Relaxed structures from a DFT study of amorphous NbSi2; melt-quenched

They can include metastable forms, forms that only their symmetry keeps from distorting, and reference structures, such as a clean host or a free molecule. Many lattices were held, and may come from another functional. Learned potentials proposed many of the starting structures, and made any amorphous part.

A cell of the glass (47 Nb and 94 Si atoms), relaxed in PBEsol with its volume free:
141
Lattice="12.9947 0 0 0 12.9947 0 0 0 12.9947" pbc="T T T"
Nb 2.864 2.581 0.138
Si 3.281 7.253 0.084
Nb 2.075 11.237 0.206
Si 8.866 1.845 0.282
Nb 1.282 5.538 0.262
Si 6.146 9.73 0.504
Nb 5.803 6.526 0.558
Si 3.882 4.875 0.662
Nb 6.258 1.41 0.857
Nb 11.532 1.63 0.904
Si 6.958 4.107 0.924
Nb 9.116 5.884 0.918
Si 11.814 6.166 0.933
Si 3.898 0.051 0.975
Si 10.141 8.305 1
Nb 8.675 10.359 1.145
Si 1.158 0.822 1.342
Si 0.585 3.252 1.549
Si 11.013 4.07 1.63
Si 0.497 9.455 1.626
Si 11.66 12.206 1.633
Si 7.574 7.967 1.789
Si 4.637 8.563 1.97
Nb 9.148 0.021 2.095
Si 6.657 11.751 2.113
Si 1.89 6.961 2.257
Si 4.056 2.11 2.351
Nb 8.794 3.108 2.509
Si 2.677 9.815 2.59
Si 5.388 4.971 2.724
Nb 2.667 4.288 2.797
Si 11.745 7.643 2.801
Si 2.382 12.197 2.774
Nb 11.21 10.183 2.931
Nb 12.972 5.267 3.289
Si 8.154 5.621 3.288
Si 6.247 2.389 3.428
Si 10.801 1.63 3.476
Nb 4.937 12.902 3.621
Nb 9.211 8.082 3.691
Nb 0.108 0.259 3.775
Nb 6.003 7.34 3.788
Si 8.607 10.823 3.762
Si 1.222 2.618 4.045
Nb 0.853 8.441 4.034
Si 7.535 0.251 4.058
Si 10.719 4.08 4.104
Si 4.999 10.135 4.061
Si 10.665 12.384 4.176
Si 0.479 10.857 4.256
Si 2.143 6.273 4.539
Si 4.248 5.335 4.75
Si 11.06 6.398 4.665
Nb 3.823 2.694 4.858
Si 8.722 2.306 5.041
Si 2.699 0.068 5.062
Nb 6.881 4.293 5.094
Si 7.231 9.218 5.09
Si 7.992 6.681 5.443
Si 10.77 9.523 5.39
Si 2.588 9.621 5.542
Si 12.565 3.584 5.647
Nb 6.268 1.476 6.047
Nb 7.213 11.572 6.024
Si 9.437 4.615 6.134
Nb 11.153 1.085 6.213
Si 4.666 12.062 6.155
Nb 0.327 6.125 6.275
Si 5.591 6.695 6.266
Si 9.773 11.744 6.303
Si 0.246 12.254 6.259
Si 2.102 4.1 6.442
Nb 1.234 1.61 6.498
Si 12.578 8.533 6.539
Nb 4.99 9.338 6.602
Nb 10.141 7.279 6.791
Si 8.668 0.78 7.013
Si 8.86 9.629 6.974
Si 3.801 1.465 7.186
Nb 4.651 4.376 7.173
Si 2.67 6.365 7.504
Nb 2.531 11.454 7.501
Si 7.134 3.279 7.638
Si 11.434 5.056 7.568
Nb 7.623 5.766 7.775
Si 6.941 8.221 7.85
Si 10.167 2.951 7.911
Si 0.246 10.307 7.89
Si 11.356 11.913 8.049
Si 6.66 0.079 8.146
Si 2.79 8.788 8.114
Si 6.423 10.685 8.333
Si 12.473 0.99 8.474
Nb 4.8 7.051 8.717
Si 0.718 3.064 8.837
Si 0.809 5.448 8.787
Nb 12.081 7.386 8.985
Nb 8.895 11.433 8.957
Si 3.119 3.502 9.12
Si 4.262 12.576 9.099
Nb 2.174 1.015 9.239
Nb 5.344 2.041 9.173
Si 9.735 6.03 9.314
Nb 9.086 8.547 9.284
Si 5.847 4.661 9.435
Si 8.465 0.971 9.676
Nb 4.4 9.987 9.711
Nb 8.394 3.592 9.893
Nb 11.512 4.149 9.974
Si 7.17 6.96 9.989
Si 11.247 9.777 9.975
Nb 0.019 11.691 10.127
Nb 2.216 7.157 10.402
Si 2.499 11.507 10.424
Si 10.612 12.883 10.538
Si 0.54 9.187 10.622
Si 7.133 10.063 10.591
Nb 6.312 12.491 10.665
Nb 12.761 1.599 10.949
Si 12.958 5.95 11.061
Si 4.55 6.05 11.096
Si 2.766 4.5 11.242
Si 5.47 8.253 11.216
Si 10.273 2.202 11.33
Si 7.076 1.876 11.414
Si 4.565 1.304 11.555
Nb 10.791 7.403 11.587
Si 9.522 9.844 11.619
Si 2.068 0.459 11.82
Nb 5.433 3.787 11.836
Si 9.918 4.836 11.806
Si 7.571 5.347 11.848
Si 2.984 9.291 11.809
Nb 7.804 8.075 12.183
Si 4.631 11.154 12.248
Si 12.468 3.735 12.386
Si 12.845 12.588 12.597
Si 0.256 7.871 12.67
Si 10.034 12.155 12.693
Nb 11.904 10.106 12.774
Si 7.535 12.268 12.859

A cell of the glass (47 Nb and 94 Si atoms), relaxed in PBEsol with its volume free:
141
Lattice="12.9956 0 0 0 12.9956 0 0 0 12.9956" pbc="T T T"
Si 2.663 10.795 0.102
Nb 5.655 7.65 0.467
Si 6.918 0.236 0.6
Si 12.586 8.215 0.625
Si 0.499 2.555 0.716
Si 11.797 5.887 0.848
Si 8.025 9.057 0.834
Si 5.029 10.116 0.845
Nb 10.904 12.161 0.85
Si 10.713 9.607 0.884
Si 9.392 3.525 1.072
Si 8.466 11.544 1.142
Si 4.861 5.157 1.21
Si 0.172 0.264 1.446
Si 3.929 1.996 1.415
Nb 2.479 4.097 1.395
Nb 0.426 10.503 1.354
Si 6.58 2.776 1.527
Nb 7.482 5.216 1.568
Si 11.655 3.654 1.797
Si 1.334 6.445 1.812
Si 3.582 7.131 1.907
Nb 8.706 1.187 2.149
Nb 9.955 7.481 2.058
Si 3.305 12.726 2.173
Si 2.659 10.061 2.549
Si 7.292 7.824 2.772
Si 0.656 8.442 2.906
Si 5.554 11.277 2.869
Si 11.118 0.694 2.98
Nb 5.725 0.767 3.027
Nb 9.26 10.068 3.058
Si 11.629 11.257 3.156
Si 11.425 5.648 3.252
Nb 0.142 2.22 3.369
Nb 4.793 8.909 3.369
Nb 4.957 3.732 3.477
Si 7.815 12.205 3.517
Nb 9.876 3.438 3.615
Si 1.045 4.821 3.565
Si 1.138 12.599 3.607
Si 6.296 5.809 3.742
Si 2.58 2.898 3.762
Si 8.904 5.901 3.784
Si 7.347 2.65 3.955
Si 11.507 8.274 4.135
Si 4.034 6.411 4.259
Si 7.075 9.83 4.437
Nb 3.537 11.628 4.504
Si 9.497 0.866 4.841
Si 2.581 8.797 4.816
Nb 0.4 10.247 4.77
Si 4.078 1.35 4.963
Si 10.809 10.377 5.245
Nb 9.129 8.261 5.314
Si 6.747 0.578 5.407
Si 11.569 2.291 5.37
Nb 12.354 4.745 5.445
Nb 11.929 12.839 5.425
Nb 6.317 7.578 5.516
Nb 7.531 4.651 5.638
Nb 2.654 4.778 5.694
Si 1.069 2.76 5.816
Si 1.843 0.267 5.919
Si 4.656 9.6 6.043
Nb 8.59 11.619 5.994
Si 9.866 3.503 6.237
Si 5.056 3.796 6.194
Si 10.054 5.925 6.174
Si 11.998 7.43 6.42
Si 5.666 11.783 6.454
Si 2.299 10.83 6.584
Si 4.182 6.655 6.687
Si 7.639 2.398 6.874
Si 1.064 6.29 6.851
Si 7.198 9.663 6.957
Nb 3.095 2.222 7.317
Si 2.572 8.298 7.293
Si 8.017 6.888 7.351
Si 5.478 1.632 7.508
Si 12.963 9.543 7.453
Si 12.51 1.631 7.602
Si 10.774 11.837 7.562
Nb 9.888 1.313 7.743
Si 9.694 9.682 7.673
Nb 0.366 12.084 7.805
Si 11.358 4.845 7.982
Si 6.213 5.491 8.015
Si 3.593 4.766 8.156
Nb 0.806 4.09 8.299
Nb 8.787 4.485 8.279
Si 2.998 12.688 8.267
Nb 5.501 8.307 8.355
Si 8.152 12.561 8.441
Nb 10.319 7.296 8.506
Si 5.756 12.49 8.692
Nb 0.548 7.481 9.03
Nb 2.224 10.143 9.013
Si 8.089 8.432 9.218
Nb 7.249 1.879 9.43
Si 11.644 0.122 9.539
Nb 1.187 1.25 9.545
Nb 11.521 10.196 9.639
Si 6.06 10.439 9.73
Si 2.896 3.129 9.756
Si 3.033 7.872 9.796
Si 12.105 2.765 9.918
Si 8.642 10.655 9.904
Si 2.139 5.622 10.017
Nb 4.352 1.106 10.057
Si 9.65 2.817 10.173
Si 7.311 4.464 10.313
Si 12.431 5.339 10.268
Nb 4.876 6.068 10.329
Si 0.826 11.809 10.396
Si 5.201 3.469 10.541
Si 9.853 5.569 10.5
Si 3.45 11.745 10.599
Nb 9.377 0.042 10.765
Si 11.761 7.853 10.913
Si 6.54 8.107 10.982
Si 6.694 0.147 11.233
Nb 4.302 9.45 11.367
Nb 1.165 3.538 11.491
Nb 9.248 8.233 11.584
Nb 1.155 9.18 11.636
Nb 12.633 0.88 11.904
Si 9.884 10.737 11.901
Si 2.268 0.767 11.951
Si 12.363 11.141 12.019
Si 3.31 4.947 12.109
Si 7.15 5.962 12.108
Nb 7.062 10.705 12.114
Nb 11.221 3.889 12.159
Nb 7.91 2.47 12.301
Nb 0.759 6.344 12.263
Si 5.277 2.054 12.414
Si 3.161 7.431 12.412
Si 10.208 1.46 12.864
Nb 4.457 12.602 12.869
Si 9.522 5.913 12.96

A cell of the glass (47 Nb and 94 Si atoms), relaxed in PBEsol with its volume free:
141
Lattice="12.9427 0 0 0 12.9427 0 0 0 12.9427" pbc="T T T"
Si 2.509 4.071 0.192
Si 0.046 6.317 0.183
Si 4.22 7.347 0.192
Si 6.518 0.005 0.285
Nb 11.016 8.098 0.273
Si 10.584 5.561 0.431
Si 8.403 4.251 0.61
Si 0.593 11.81 0.652
Nb 6.365 5.919 0.863
Si 6.027 3.353 1.104
Si 8.564 7.411 1.075
Si 11.547 1.968 1.227
Si 12.82 4.181 1.208
Si 3.56 12.857 1.156
Si 0.267 9.138 1.446
Si 9.385 12.399 1.389
Si 2.196 6.543 1.513
Nb 8.342 9.973 1.477
Si 5.645 8.549 1.643
Si 3.295 2.207 1.763
Nb 1.057 0.854 2.054
Nb 5.549 11.093 2.071
Nb 11.35 10.798 2.178
Si 4.27 5.361 2.307
Nb 2.759 9.219 2.286
Nb 10.355 3.863 2.387
Si 8.639 1.761 2.588
Nb 5.898 1.256 2.73
Si 8.217 5.537 2.729
Si 10.596 8.137 2.715
Nb 12.784 6.565 2.751
Si 1.073 11.127 2.812
Nb 1.984 4.062 2.856
Si 12.669 2.764 3.217
Nb 11.013 0.634 3.313
Si 6.897 3.514 3.43
Si 6.051 6.834 3.432
Nb 3.287 12.334 3.669
Si 4.262 3.145 3.768
Si 10.442 5.986 3.848
Si 9.475 9.838 3.847
Nb 8.288 12.282 3.827
Si 3.762 7.653 3.878
Si 6.993 9.751 3.875
Si 4.544 9.951 4.233
Si 2.026 1.785 4.416
Si 1.071 8.265 4.442
Si 5.789 12.125 4.446
Nb 8.365 7.587 4.506
Si 1.445 5.718 4.714
Si 11.107 11.234 4.731
Nb 0.392 12.56 4.815
Nb 4.098 5.426 4.946
Si 7.784 1.682 4.997
Si 2.268 10.46 5.031
Nb 8.603 4.427 5.055
Nb 12.045 4.375 5.08
Si 4.497 1.089 5.203
Nb 11.428 8.274 5.24
Si 12.215 1.814 5.422
Si 9.83 0.168 5.751
Si 10.11 2.642 5.83
Si 6.561 5.882 5.776
Nb 5.868 3.192 5.861
Si 0.068 10.267 5.851
Nb 5.403 8.202 6.017
Si 9.882 6.368 6.207
Si 2.519 12.88 6.212
Si 2.844 7.575 6.257
Nb 9.116 10.419 6.339
Si 7.149 12.159 6.432
Nb 4.36 11.232 6.606
Si 3.443 3.446 6.739
Si 12.425 6.009 6.853
Nb 1.201 1.999 7.002
Si 7.985 8.075 6.98
Nb 1.95 5.357 7.304
Nb 0.558 8.311 7.351
Si 6.801 1.335 7.528
Si 4.51 5.991 7.467
Si 6.614 10.059 7.467
Si 7.508 4.422 7.591
Si 0.379 12.449 7.644
Si 10.894 12.198 7.676
Nb 4.149 1.24 7.776
Nb 10.255 4.384 7.792
Si 11.163 9.793 7.818
Si 2.008 10.558 7.757
Si 9.124 1.782 7.956
Si 11.68 1.969 8.04
Si 10.993 7.461 8.134
Si 4.238 8.97 8.176
Si 0.097 3.797 8.66
Si 8.634 11.558 8.651
Si 8.844 6.261 8.882
Nb 6.359 7.16 8.917
Nb 4.851 3.966 9.121
Si 2.324 7.402 9.15
Nb 6.02 12.158 9.078
Si 1.895 0.969 9.277
Nb 9.084 8.869 9.251
Si 3.456 12.049 9.282
Nb 12.859 6.215 9.442
Si 0.237 9.594 9.443
Si 2.301 4.749 9.805
Nb 10.345 0.519 9.866
Si 9.16 3.181 9.949
Si 6.577 9.662 9.882
Si 7.03 4.933 9.972
Si 7.7 0.967 10.062
Si 5.369 1.6 10.119
Si 10.794 10.809 10.171
Si 12.832 12.563 10.235
Si 4.384 6.129 10.333
Si 10.823 4.974 10.439
Si 10.775 7.466 10.631
Si 2.276 10.423 10.613
Si 12.112 2.091 10.655
Nb 4.177 8.648 10.714
Si 2.592 2.537 10.982
Nb 8.411 11.52 11.199
Si 0.06 7.906 11.406
Si 4.81 12.491 11.41
Nb 0.342 4.134 11.517
Nb 7.138 3.123 11.602
Nb 8.636 6.29 11.557
Nb 2.225 6.474 11.727
Si 6.348 7.586 11.686
Nb 12.853 10.391 11.769
Nb 2.163 12.792 11.8
Si 8.483 8.921 11.914
Nb 10.304 3.176 12.221
Si 4.759 4.607 12.178
Si 8.789 0.987 12.313
Nb 6.201 10.376 12.339
Si 0.62 1.848 12.633
Nb 4.57 1.921 12.552
Si 2.074 8.931 12.609
Nb 11.332 0.041 12.689
Si 10.355 10.564 12.685
Si 3.716 10.669 12.903
